Relaxed structures: P4132 Ta3Al2C(110) on I4/mmm TiAl3(101)

2 cells of Ta3Al2C(110) on 8 of TiAl3(101), with [1-10] along [11-1]; the film is strained by +3.5% and −1.6% in the plane and −0.2% along its normal. The learned potential PET-MAD placed the film on the substrate, for up to three pairs of terminations. DFT then relaxed up to 6 Å on each side of the interface, with the rest of the substrate held and the rest of the film rigid, and the same atoms of each slab alone.

The interface (144 Al, 24 C, 72 Ta and 32 Ti atoms), relaxed in r2SCAN+rVV10:
272
Lattice="-3.8156 9.3611 0 -13.3547 -4.6806 0 0 0 43.2" pbc="T T F"
Al -11.45 -1.14 7.614
Al -7.635 -1.14 7.614
Al -3.819 -1.14 7.614
Al -13.358 3.541 7.614
Al -9.543 3.541 7.614
Al -5.727 3.541 7.614
Al -1.911 3.541 7.614
Al -3.819 8.221 7.614
Al -13.358 -2.82 8.357
Al -9.542 -2.82 8.357
Al -15.265 1.861 8.357
Al -11.45 1.861 8.357
Al -7.634 1.861 8.357
Al -3.818 1.861 8.357
Al -9.542 6.541 8.357
Al -5.726 6.541 8.357
Ti -13.357 0.008 9.194
Ti -9.541 0.008 9.194
Ti -5.726 0.008 9.194
Ti -1.91 0.008 9.194
Ti -15.265 4.689 9.194
Ti -11.449 4.689 9.194
Ti -7.633 4.689 9.194
Ti -3.818 4.689 9.194
Al -11.449 -1.953 10.123
Al -7.634 -1.953 10.123
Al -13.357 2.728 10.123
Al -9.542 2.728 10.123
Al -5.726 2.728 10.123
Al -1.91 2.728 10.123
Al -7.634 7.408 10.123
Al -3.818 7.408 10.123
Al -13.356 -3.905 10.964
Al -15.264 0.776 10.964
Al -11.448 0.776 10.964
Al -7.633 0.776 10.964
Al -3.817 0.776 10.964
Al -13.356 5.457 10.964
Al -9.541 5.457 10.964
Al -5.725 5.457 10.964
Al -13.357 -1.157 11.826
Al -9.542 -1.157 11.826
Al -5.726 -1.157 11.826
Al -15.265 3.524 11.826
Al -11.45 3.524 11.826
Al -7.634 3.524 11.826
Al -3.818 3.524 11.826
Al -5.726 8.204 11.826
Ti -11.447 -3.11 12.689
Ti -13.355 1.57 12.689
Ti -9.539 1.57 12.689
Ti -5.723 1.57 12.689
Ti -1.908 1.57 12.689
Ti -11.447 6.251 12.689
Ti -7.631 6.251 12.689
Ti -3.816 6.251 12.689
Al -11.447 -0.381 13.56
Al -7.631 -0.381 13.56
Al -3.816 -0.381 13.56
Al -13.355 4.299 13.56
Al -9.539 4.299 13.56
Al -5.723 4.299 13.56
Al -1.908 4.299 13.56
Al -3.816 8.98 13.56
Al -13.355 -2.333 14.431
Al -9.539 -2.333 14.431
Al -15.262 2.348 14.431
Al -11.447 2.348 14.431
Al -7.631 2.348 14.431
Al -3.816 2.348 14.431
Al -9.539 7.028 14.431
Al -5.723 7.028 14.431
Al -15.291 5.095 15.192
Al -13.348 0.395 15.283
Al -9.477 0.373 15.291
Al -1.982 0.397 15.333
Al -11.425 5.071 15.282
Al -7.601 5.075 15.296
Al -3.83 5.087 15.3
Al -5.677 0.401 15.379
Ti -13.362 3.143 16.118
Ti -3.858 7.837 16.15
Ti -11.482 -1.626 16.167
Ti -7.617 -1.556 16.192
Ti -9.469 3.108 16.185
Ti -5.705 3.123 16.243
Ti -1.91 3.131 16.193
Ti -7.638 7.826 16.215
Al -11.351 1.102 16.919
Al -13.527 -3.491 17.043
Al -15.252 1.264 16.979
Al -13.357 5.836 16.961
Al -9.48 5.861 16.997
Al -7.558 1.123 17.121
Al -5.776 5.899 17.066
Al -3.812 1.2 17.264
Al -15.35 4.333 17.637
Al -11.407 3.876 17.771
Al -9.648 -0.895 17.867
Al -13.337 -0.765 17.858
Al -3.758 3.877 17.918
Al -7.558 3.889 17.996
Al -5.756 8.654 18.015
Al -5.695 -0.709 18.112
Al -13.046 1.893 18.584
Al -11.495 6.585 18.579
Al -9.46 1.889 18.692
Al -3.839 6.622 18.673
Al -11.774 -2.768 18.936
Al -7.712 6.662 18.852
Al -1.712 2.014 19.202
Ti -15.188 0.224 19.398
Al -5.872 1.945 19.378
Ti -9.608 4.737 19.505
Al -15.085 2.951 19.647
Ti -5.529 4.739 19.615
Ti -11.499 -0.179 19.727
Ti -7.962 -0.236 19.669
Ti -3.949 9.244 20.027
Ti -12.577 4.417 20.116
Ti -3.667 -0.009 20.214
Al -5.684 7.215 20.353
Al -9.82 -2.324 20.554
Al -3.555 3.324 20.636
Al -10.894 2.17 20.764
Al -7.474 4.004 20.984
Al -10.877 6.835 21.004
Al -13.535 1.696 21.096
Al -12.815 -2.488 21.443
Al -6.152 -0.192 21.637
Al -8.033 1.671 21.611
Ta -3.136 6.597 21.61
Ta -8.15 6.677 21.686
Al -14.547 -0.531 21.777
Ta -14.891 4.478 21.772
Ta -10.007 4.399 22.02
Ta -2.245 1.604 22.419
Ta -5.289 2.452 22.443
Ta -8.896 -0.724 22.523
Al -5.599 5.403 22.493
Ta -11.82 0.108 22.578
Al -5.722 8.154 22.632
Al -12.484 5.703 22.727
Al -12.321 3.133 22.802
Al -4.259 -0.217 23.272
C -15.706 3.149 23.255
Al -3.256 4.29 23.345
Al -10.993 -2.534 23.366
Al -9.887 1.959 23.414
C -8.947 5.572 23.443
Ta -13.172 -4.37 23.671
Ta -6.514 -2.069 23.797
Ta -14.338 1.409 23.81
Ta -7.67 3.751 23.772
Ta -13.732 -1.489 24.137
Ta -7.062 0.834 24.157
C -1.611 1.45 24.515
C -5.871 2.613 24.538
C -8.29 -0.895 24.596
C -12.545 0.281 24.597
Ta -14.235 4.183 24.629
Ta -7.438 6.569 24.572
Ta -3.832 6.899 24.562
Ta -10.501 4.552 24.69
Ta -3.753 2.022 24.997
Ta -10.42 -0.312 25.071
Ta -8.82 -2.835 25.443
Ta -2.106 -0.483 25.399
Ta -5.371 4.562 25.387
Ta -12.058 2.223 25.458
Al -11.721 -2.847 25.841
Al -5.007 -0.509 25.794
C -12.369 4.375 25.843
Al -2.473 4.563 25.811
C -5.64 6.714 25.832
Al -9.119 2.233 25.863
Al -14.853 2.17 26.535
Al -16.521 4.222 26.512
Al -8.143 4.531 26.534
Al -9.827 6.588 26.55
Ta -12.958 -0.273 26.68
Ta -7.889 -0.346 26.686
Ta -1.224 2 26.651
Ta -6.273 2.068 26.656
Ta -10.88 3.972 27.46
Ta -13.795 4.776 27.467
Ta -4.202 6.312 27.46
Ta -7.117 7.117 27.467
Al -10.292 -1.611 27.618
Al -3.614 0.729 27.618
Al -10.558 0.995 27.622
Al -3.881 3.335 27.622
Al -7.967 -2.699 28.3
C -13.766 -1.479 28.315
Al -1.29 -0.359 28.3
C -7.089 0.861 28.315
Al -12.89 2.084 28.302
Al -6.212 4.424 28.302
Ta -12.425 -3.248 28.71
Ta -5.747 -0.908 28.71
Ta -15.111 0.293 28.714
Ta -8.434 2.633 28.714
Ta -15.678 3.204 29.09
Ta -9 5.544 29.09
C -10.196 3.781 29.549
C -14.478 4.959 29.549
C -3.519 6.122 29.549
C -7.8 7.299 29.549
Ta -12.269 -0.473 29.561
Ta -8.584 -0.145 29.56
Ta -5.591 1.867 29.561
Ta -1.907 2.195 29.56
Ta -12.335 4.372 29.987
Ta -5.657 6.712 29.987
Ta -10.152 -2.46 30.398
Ta -3.475 -0.12 30.398
Ta -10.697 1.836 30.401
Ta -4.02 4.177 30.401
Al -7.222 -2.447 30.776
C -10.428 -0.312 30.797
Al -0.545 -0.107 30.776
Al -13.63 1.826 30.776
C -3.751 2.028 30.797
Al -6.953 4.166 30.776
Al -12.947 -2.495 31.502
Al -14.591 -0.462 31.505
Al -6.27 -0.155 31.502
Al -7.914 1.878 31.505
Ta -14.845 4.373 31.63
Ta -9.82 4.367 31.629
Ta -8.168 6.713 31.63
Ta -3.143 6.707 31.629
Ta -8.97 -0.71 32.416
Ta -11.889 0.089 32.421
Ta -2.292 1.631 32.416
Ta -5.212 2.429 32.421
Al -12.199 3.063 32.537
Al -5.522 5.403 32.537
Al -12.468 5.677 32.539
Al -5.791 8.017 32.539
Al -10.981 -2.608 33.228
Al -4.304 -0.268 33.228
Al -9.876 1.987 33.233
Al -3.198 4.327 33.233
C -15.673 3.2 33.33
C -8.996 5.54 33.33
Ta -13.217 -4.398 33.657
Ta -6.54 -2.058 33.657
Ta -14.317 1.439 33.654
Ta -7.64 3.779 33.654
Ta -13.769 -1.481 34.084
Ta -7.092 0.859 34.084
Ta -14.152 4.199 34.501
Ta -10.52 4.539 34.499
Ta -7.474 6.539 34.501
Ta -3.842 6.879 34.499
C -8.252 -0.929 34.589
C -12.613 0.305 34.594
C -1.574 1.412 34.589
C -5.936 2.645 34.594
Ta -10.428 -0.311 34.839
Ta -3.751 2.029 34.839
Ta -8.839 -2.866 35.162
Ta -2.161 -0.526 35.162
Ta -12.014 2.24 35.161
Ta -5.336 4.58 35.161
C -12.335 4.369 35.576
C -5.657 6.71 35.576
Al -11.68 -2.949 35.654
Al -5.002 -0.609 35.654
Al -9.18 2.327 35.655
Al -2.503 4.667 35.655

The strained slab of P4132 Ta3Al2C(110) alone (48 Al, 24 C and 72 Ta atoms), relaxed in r2SCAN+rVV10:
144
Lattice="-3.8156 9.3611 0 -13.3547 -4.6806 0 0 0 28" pbc="T T F"
Al -12.987 -2.525 6.963
Al -14.522 -0.45 6.963
Al -6.31 -0.184 6.963
Al -7.845 1.89 6.963
Ta -14.744 4.199 7.232
Ta -9.905 4.528 7.232
Ta -8.066 6.539 7.232
Ta -3.227 6.868 7.232
Ta -8.951 -0.767 7.956
Ta -11.881 0.133 7.957
Ta -2.274 1.573 7.956
Ta -5.204 2.473 7.957
Al -12.26 3.036 7.979
Al -5.583 5.377 7.979
Al -12.388 5.69 7.979
Al -5.711 8.03 7.979
Al -10.973 -2.588 8.61
Al -4.295 -0.248 8.61
Al -9.86 1.954 8.61
Al -3.182 4.294 8.61
C -15.663 3.193 8.765
C -8.986 5.534 8.765
Ta -13.229 -4.388 9.061
Ta -6.551 -2.048 9.061
Ta -14.282 1.414 9.062
Ta -7.604 3.754 9.062
Ta -13.754 -1.487 9.524
Ta -7.077 0.853 9.524
C -8.298 -0.888 9.947
C -12.534 0.254 9.948
C -1.621 1.452 9.947
C -5.857 2.595 9.948
Ta -14.174 4.204 9.969
Ta -10.475 4.523 9.968
Ta -7.497 6.544 9.969
Ta -3.797 6.863 9.968
Ta -10.416 -0.317 10.401
Ta -3.739 2.023 10.401
Ta -8.794 -2.854 10.792
Ta -2.117 -0.513 10.792
Ta -12.039 2.219 10.793
Ta -5.362 4.56 10.793
Al -11.697 -2.858 11.157
Al -5.02 -0.517 11.157
Al -9.135 2.224 11.158
C -12.326 4.363 11.182
Al -2.458 4.564 11.158
C -5.649 6.704 11.182
Al -14.817 2.164 11.887
Al -16.509 4.223 11.886
Al -8.14 4.504 11.887
Al -9.831 6.563 11.886
Ta -7.885 -0.356 12.028
Ta -12.946 -0.279 12.029
Ta -1.208 1.985 12.028
Ta -6.269 2.062 12.029
Ta -10.868 3.962 12.818
Ta -13.783 4.767 12.825
Ta -4.191 6.303 12.818
Ta -7.105 7.107 12.825
Al -10.28 -1.62 12.976
Al -3.603 0.72 12.976
Al -10.547 0.985 12.98
Al -3.869 3.325 12.98
Al -7.955 -2.709 13.658
C -13.754 -1.488 13.673
Al -1.278 -0.368 13.658
C -7.077 0.852 13.673
Al -12.878 2.075 13.66
Al -6.201 4.415 13.66
Ta -12.413 -3.258 14.068
Ta -5.735 -0.917 14.068
Ta -15.1 0.283 14.072
Ta -8.422 2.624 14.072
Ta -15.666 3.194 14.447
Ta -8.989 5.535 14.447
Ta -12.257 -0.483 14.918
Ta -8.572 -0.154 14.918
Ta -5.579 1.858 14.918
Ta -1.895 2.186 14.918
C -10.184 3.772 14.907
C -14.466 4.949 14.907
C -3.507 6.112 14.907
C -7.788 7.29 14.907
Ta -12.323 4.363 15.344
Ta -5.645 6.703 15.344
Ta -10.14 -2.47 15.755
Ta -3.463 -0.129 15.755
Ta -10.685 1.827 15.759
Ta -4.008 4.167 15.759
Al -7.21 -2.456 16.133
Al -0.533 -0.116 16.133
Al -13.619 1.817 16.134
Al -6.941 4.157 16.134
C -10.416 -0.321 16.154
C -3.739 2.019 16.154
Al -12.935 -2.504 16.86
Al -14.579 -0.471 16.862
Al -6.258 -0.164 16.86
Al -7.902 1.869 16.862
Ta -14.833 4.363 16.987
Ta -9.808 4.357 16.986
Ta -8.156 6.704 16.987
Ta -3.131 6.698 16.986
Ta -8.958 -0.719 17.774
Ta -11.877 0.08 17.779
Ta -2.28 1.621 17.774
Ta -5.2 2.42 17.779
Al -12.188 3.053 17.894
Al -5.51 5.394 17.894
Al -12.456 5.668 17.896
Al -5.779 8.008 17.896
Al -10.969 -2.617 18.586
Al -4.292 -0.277 18.586
Al -9.864 1.978 18.59
Al -3.187 4.318 18.59
C -15.661 3.191 18.688
C -8.984 5.531 18.688
Ta -13.206 -4.407 19.015
Ta -6.528 -2.067 19.015
Ta -14.305 1.43 19.012
Ta -7.628 3.77 19.012
Ta -13.757 -1.49 19.442
Ta -7.08 0.85 19.442
C -8.24 -0.938 19.947
C -1.562 1.402 19.947
Ta -14.14 4.19 19.858
Ta -10.508 4.529 19.857
Ta -7.462 6.53 19.858
Ta -3.831 6.87 19.857
C -12.601 0.296 19.952
C -5.924 2.636 19.952
Ta -10.416 -0.321 20.196
Ta -3.739 2.02 20.196
Ta -8.827 -2.875 20.52
Ta -2.149 -0.535 20.52
Ta -12.002 2.231 20.518
Ta -5.324 4.571 20.518
C -12.323 4.36 20.934
C -5.645 6.7 20.934
Al -11.668 -2.959 21.011
Al -4.99 -0.618 21.011
Al -9.168 2.318 21.013
Al -2.491 4.658 21.013

The interface (144 Al, 24 C, 72 Ta and 32 Ti atoms), relaxed in r2SCAN+rVV10:
272
Lattice="-3.8156 9.3611 0 -13.3547 -4.6806 0 0 0 43.2" pbc="T T F"
Al -11.45 -1.14 7.61
Al -7.635 -1.14 7.61
Al -3.819 -1.14 7.61
Al -13.358 3.541 7.61
Al -9.543 3.541 7.61
Al -5.727 3.541 7.61
Al -1.911 3.541 7.61
Al -3.819 8.221 7.61
Al -13.358 -2.82 8.353
Al -9.542 -2.82 8.353
Al -15.265 1.861 8.353
Al -11.45 1.861 8.353
Al -7.634 1.861 8.353
Al -3.818 1.861 8.353
Al -9.542 6.541 8.353
Al -5.726 6.541 8.353
Ti -13.357 0.008 9.19
Ti -9.541 0.008 9.19
Ti -5.726 0.008 9.19
Ti -1.91 0.008 9.19
Ti -15.265 4.689 9.19
Ti -11.449 4.689 9.19
Ti -7.633 4.689 9.19
Ti -3.818 4.689 9.19
Al -11.449 -1.953 10.119
Al -7.634 -1.953 10.119
Al -13.357 2.728 10.119
Al -9.542 2.728 10.119
Al -5.726 2.728 10.119
Al -1.91 2.728 10.119
Al -7.634 7.408 10.119
Al -3.818 7.408 10.119
Al -13.356 -3.905 10.959
Al -15.264 0.776 10.959
Al -11.448 0.776 10.959
Al -7.633 0.776 10.959
Al -3.817 0.776 10.959
Al -13.356 5.457 10.959
Al -9.541 5.457 10.959
Al -5.725 5.457 10.959
Al -13.357 -1.157 11.821
Al -9.542 -1.157 11.821
Al -5.726 -1.157 11.821
Al -15.265 3.524 11.821
Al -11.45 3.524 11.821
Al -7.634 3.524 11.821
Al -3.818 3.524 11.821
Al -5.726 8.204 11.821
Ti -11.447 -3.11 12.685
Ti -13.355 1.57 12.685
Ti -9.539 1.57 12.685
Ti -5.723 1.57 12.685
Ti -1.908 1.57 12.685
Ti -11.447 6.251 12.685
Ti -7.631 6.251 12.685
Ti -3.816 6.251 12.685
Al -11.447 -0.381 13.556
Al -7.631 -0.381 13.556
Al -3.816 -0.381 13.556
Al -13.355 4.299 13.556
Al -9.539 4.299 13.556
Al -5.723 4.299 13.556
Al -1.908 4.299 13.556
Al -3.816 8.98 13.556
Al -13.355 -2.333 14.427
Al -9.539 -2.333 14.427
Al -15.262 2.348 14.427
Al -11.447 2.348 14.427
Al -7.631 2.348 14.427
Al -3.816 2.348 14.427
Al -9.539 7.028 14.427
Al -5.723 7.028 14.427
Al -13.376 0.377 15.273
Al -9.486 0.393 15.297
Al -5.76 0.408 15.301
Al -1.881 0.375 15.325
Al -15.297 5.054 15.272
Al -11.41 5.064 15.283
Al -7.638 5.107 15.251
Al -3.812 5.054 15.295
Ti -11.402 -1.592 16.133
Ti -13.347 3.083 16.089
Ti -7.662 -1.541 16.199
Ti -5.725 3.119 16.182
Ti -1.936 3.095 16.197
Ti -7.605 7.804 16.175
Ti -9.583 3.16 16.25
Ti -3.789 7.812 16.257
Al -11.412 1.125 16.897
Al -13.367 5.846 16.851
Al -15.296 1.163 17.038
Al -3.829 1.155 16.983
Al -5.66 5.896 17.027
Al -13.329 -3.518 17.106
Al -9.591 5.952 17.089
Al -7.681 1.27 17.168
Al -7.587 4.277 17.738
Al -13.269 -0.777 17.778
Al -5.696 -0.628 17.851
Al -9.575 -0.686 17.954
Al -15.023 3.939 17.954
Al -3.882 3.887 17.956
Al -11.707 3.959 17.96
Al -5.763 8.622 18.043
Al -13.217 1.744 18.611
Al -11.71 6.56 18.746
Al -11.246 -2.755 18.761
Al -2.101 1.837 18.843
Al -5.596 1.905 18.907
Al -3.848 6.545 18.904
Al -7.5 6.663 18.866
Al -10.019 1.984 18.951
Ti -1.846 4.499 19.518
Ti -9.665 4.664 19.543
Ti -17.01 4.638 19.592
Ti -7.622 0.031 19.689
Al -7.798 2.818 19.721
Al -13.36 -2.074 20.046
Ti -11.403 -0.12 19.963
Ti -5.681 4.629 19.998
Al -9.665 7.254 20.001
Ti -4 -0.081 20.176
Al -15.041 2.463 20.218
Al -5.72 7.521 20.651
Al -9.24 -1.888 20.834
Al -12.095 2.642 20.798
Al -3.896 2.754 20.77
Ti -14.299 4.989 20.981
Ta -13.507 -0.025 21.819
Ta -6.48 1.958 21.755
Ta -9.478 2.96 21.794
Ta -3.076 5.439 21.803
Al -6.332 -0.767 22.031
Al -16.65 3.548 22.02
Al -9.884 5.8 22.027
Al -12.943 -3.292 22.079
C -2.9 -0.946 22.28
Al -7.397 4.774 22.342
C -9.455 -3.277 22.387
Al -8.793 0.313 22.362
Al -1.983 2.674 22.519
Al -14.223 2.582 22.669
Ta -10.933 -1.483 23.016
Ta -4.113 0.821 22.996
Ta -12.002 4.296 23.024
Ta -5.404 6.606 23.123
Ta -11.428 1.397 23.292
Ta -4.783 3.731 23.347
Ta -8.061 -2.321 23.791
C -12.702 -0.315 23.779
Ta -1.435 0.023 23.793
C -5.95 1.95 23.825
C -10.211 3.143 23.818
Ta -14.809 5.124 23.84
Ta -8.163 7.413 23.773
C -3.588 5.489 23.85
Ta -8.079 2.546 24.238
Ta -14.835 0.237 24.3
Ta -13.188 -2.294 24.639
Ta -6.454 0.013 24.66
Ta -9.733 5.087 24.674
Ta -3.085 7.457 24.686
C -12.884 -4.427 25.033
C -6.205 -2.135 25.032
Al -9.374 0.026 24.96
Al -2.722 2.369 25.029
Al -6.861 5.073 24.989
Al -13.502 2.772 25.102
Al -10.386 -2.228 25.731
Al -3.704 0.068 25.724
Al -12.518 5.073 25.744
Al -5.866 7.379 25.75
Ta -12.248 0.187 25.869
Ta -5.569 2.514 25.891
Ta -10.644 2.585 25.881
Ta -4.006 4.948 25.902
Ta -7.66 -1.724 26.676
Ta -0.981 0.61 26.673
Ta -15.25 4.519 26.691
Ta -8.569 6.849 26.674
Al -14.665 -1.086 26.847
Al -7.997 1.246 26.823
Al -8.236 3.856 26.838
Al -14.934 1.523 26.86
Al -12.334 -2.171 27.518
Al -5.656 0.169 27.518
C -11.456 1.39 27.533
C -4.779 3.73 27.533
Al -10.579 4.953 27.52
Al -3.902 7.293 27.52
Ta -10.114 -0.38 27.928
Ta -3.437 1.961 27.928
Ta -12.801 3.161 27.932
Ta -6.124 5.502 27.932
Ta -9.552 -3.289 28.308
Ta -2.874 -0.948 28.308
C -8.351 -1.534 28.768
Ta -12.951 0.384 28.778
C -1.674 0.807 28.768
Ta -9.958 2.395 28.779
Ta -6.274 2.724 28.778
C -14.563 4.31 28.767
Ta -3.281 4.736 28.779
C -7.886 6.65 28.767
Ta -12.886 -4.46 29.205
Ta -6.208 -2.12 29.205
Ta -7.842 0.408 29.616
Ta -15.064 2.365 29.619
Ta -1.164 2.749 29.616
Ta -8.387 4.705 29.619
Al -11.601 -1.93 30.007
C -14.796 0.217 30.015
Al -4.924 0.411 30.007
C -8.119 2.557 30.015
Al -11.307 4.706 30.01
Al -4.63 7.046 30.01
Al -10.623 0.364 30.713
Al -12.293 2.419 30.716
Al -3.946 2.704 30.713
Al -5.615 4.759 30.716
Ta -8.72 -2.098 30.866
Ta -2.042 0.243 30.866
Ta -14.188 4.876 30.864
Ta -7.51 7.216 30.864
Ta -13.347 -0.2 31.649
Ta -6.67 2.141 31.649
Ta -9.569 2.979 31.652
Ta -2.892 5.319 31.652
Al -13.042 -3.148 31.771
Al -6.364 -0.807 31.771
Al -16.546 3.586 31.769
Al -9.868 5.926 31.769
C -9.547 -3.292 32.486
C -2.87 -0.952 32.486
Al -8.705 0.25 32.535
Al -14.21 2.528 32.537
Al -2.028 2.59 32.535
Al -7.533 4.868 32.537
Ta -10.911 -1.549 32.833
Ta -4.234 0.792 32.833
Ta -12.004 4.33 32.829
Ta -5.327 6.67 32.829
Ta -11.458 1.389 33.193
Ta -4.781 3.73 33.193
C -12.627 -0.344 33.705
C -5.95 1.996 33.705
C -10.29 3.123 33.705
C -3.613 5.463 33.705
Ta -8.191 -2.308 33.868
Ta -1.514 0.033 33.868
Ta -14.725 5.085 33.869
Ta -8.048 7.425 33.869
Ta -14.8 0.219 34.159
Ta -8.122 2.559 34.159
Ta -13.12 -2.335 34.449
Ta -6.443 0.005 34.449
Ta -9.792 5.111 34.452
Ta -3.115 7.451 34.452
C -12.886 -4.463 34.612
C -6.209 -2.122 34.612
Al -9.334 0.137 35.134
Al -2.656 2.477 35.134
Al -13.581 2.63 35.141
Al -6.903 4.97 35.141
Ta -12.126 0.151 35.636
Ta -5.449 2.491 35.636
Ta -10.781 2.618 35.636
Ta -4.103 4.958 35.636
Al -10.496 -2.175 35.664
Al -3.819 0.165 35.664
Al -12.413 4.948 35.66
Al -5.736 7.288 35.66

The strained slab of P4132 Ta3Al2C(110) alone (48 Al, 24 C and 72 Ta atoms), relaxed in r2SCAN+rVV10:
144
Lattice="-3.8156 9.3611 0 -13.3547 -4.6806 0 0 0 26.88" pbc="T T F"
Al -12.983 -3.095 6.541
Al -6.305 -0.755 6.541
Al -16.622 3.49 6.542
Al -9.944 5.83 6.542
Ta -13.428 -0.305 6.571
Ta -6.75 2.036 6.571
Ta -9.499 3.04 6.572
Ta -2.822 5.38 6.572
Al -8.825 0.295 7.04
Al -14.101 2.44 7.041
Al -2.148 2.635 7.04
Al -7.424 4.78 7.041
C -9.555 -3.313 7.507
C -2.878 -0.973 7.507
Ta -10.919 -1.556 7.756
Ta -4.242 0.784 7.756
Ta -12.007 4.29 7.756
Ta -5.329 6.631 7.756
Ta -11.463 1.367 7.979
Ta -4.786 3.708 7.979
Ta -8.001 -2.253 8.396
Ta -1.324 0.087 8.396
Ta -14.925 4.987 8.396
Ta -8.248 7.328 8.396
C -12.707 -0.372 8.488
C -6.03 1.968 8.488
C -10.219 3.107 8.489
C -3.542 5.447 8.489
Ta -14.802 0.197 8.986
Ta -8.124 2.537 8.986
Ta -13.125 -2.35 9.338
Ta -6.447 -0.01 9.338
Ta -9.801 5.085 9.339
Ta -3.124 7.425 9.339
C -12.894 -4.484 9.715
C -6.217 -2.143 9.715
Al -9.382 -0.005 9.656
Al -2.705 2.335 9.657
Al -13.543 2.739 9.657
Al -6.866 5.079 9.657
Al -10.388 -2.284 10.416
Al -3.711 0.056 10.416
Al -12.538 5.019 10.418
Al -5.86 7.359 10.418
Ta -12.239 0.147 10.544
Ta -5.561 2.487 10.544
Ta -10.688 2.589 10.545
Ta -4.011 4.929 10.545
Ta -7.674 -1.758 11.336
Ta -0.997 0.583 11.336
Ta -15.252 4.492 11.336
Ta -8.575 6.832 11.336
Al -14.673 -1.115 11.509
Al -7.996 1.226 11.509
Al -14.93 1.508 11.51
Al -8.252 3.848 11.51
Al -12.34 -2.194 12.184
Al -5.663 0.146 12.184
C -11.462 1.367 12.199
C -4.785 3.707 12.199
Al -10.586 4.93 12.186
Al -3.908 7.27 12.186
Ta -10.12 -0.403 12.594
Ta -3.443 1.938 12.594
Ta -12.807 3.138 12.598
Ta -6.13 5.479 12.598
Ta -9.558 -3.312 12.973
Ta -2.881 -0.971 12.973
C -8.358 -1.557 13.433
Ta -12.957 0.361 13.444
C -1.68 0.784 13.433
Ta -9.964 2.372 13.445
Ta -6.28 2.701 13.444
C -14.569 4.287 13.433
Ta -3.287 4.713 13.445
C -7.892 6.627 13.433
Ta -12.892 -4.484 13.87
Ta -6.215 -2.143 13.87
Ta -7.848 0.385 14.281
Ta -15.07 2.342 14.285
Ta -1.171 2.726 14.281
Ta -8.393 4.682 14.285
Al -11.607 -1.953 14.673
C -14.803 0.194 14.681
Al -4.93 0.388 14.673
C -8.125 2.534 14.681
Al -11.313 4.683 14.676
Al -4.636 7.023 14.676
Al -10.63 0.341 15.379
Al -12.299 2.396 15.382
Al -3.952 2.681 15.379
Al -5.622 4.736 15.382
Ta -8.726 -2.121 15.531
Ta -2.049 0.22 15.531
Ta -14.194 4.853 15.529
Ta -7.516 7.193 15.529
Ta -13.353 -0.223 16.314
Ta -6.676 2.118 16.314
Ta -9.576 2.956 16.317
Ta -2.898 5.296 16.317
Al -13.048 -3.171 16.437
Al -6.37 -0.83 16.437
Al -16.552 3.563 16.435
Al -9.875 5.903 16.435
C -9.554 -3.315 17.151
C -2.876 -0.975 17.151
Al -8.711 0.227 17.2
Al -14.216 2.505 17.203
Al -2.034 2.567 17.2
Al -7.539 4.845 17.203
Ta -10.917 -1.572 17.498
Ta -4.24 0.769 17.498
Ta -12.011 4.307 17.494
Ta -5.333 6.647 17.494
Ta -11.464 1.366 17.858
Ta -4.787 3.707 17.858
C -12.633 -0.367 18.371
C -5.956 1.973 18.371
C -10.297 3.1 18.37
C -3.619 5.44 18.37
Ta -8.197 -2.331 18.534
Ta -1.52 0.01 18.534
Ta -14.731 5.062 18.534
Ta -8.054 7.402 18.534
Ta -14.806 0.196 18.824
Ta -8.129 2.536 18.824
Ta -13.127 -2.358 19.115
Ta -6.449 -0.018 19.115
Ta -9.798 5.088 19.117
Ta -3.121 7.428 19.117
C -12.892 -4.486 19.277
C -6.215 -2.145 19.277
Al -9.34 0.114 19.799
Al -2.663 2.454 19.799
Al -13.587 2.607 19.807
Al -6.909 4.947 19.807
Al -10.502 -2.198 20.329
Ta -12.133 0.128 20.301
Al -3.825 0.142 20.329
Ta -5.455 2.469 20.301
Ta -10.787 2.595 20.301
Al -12.419 4.925 20.326
Ta -4.109 4.935 20.301
Al -5.742 7.266 20.326
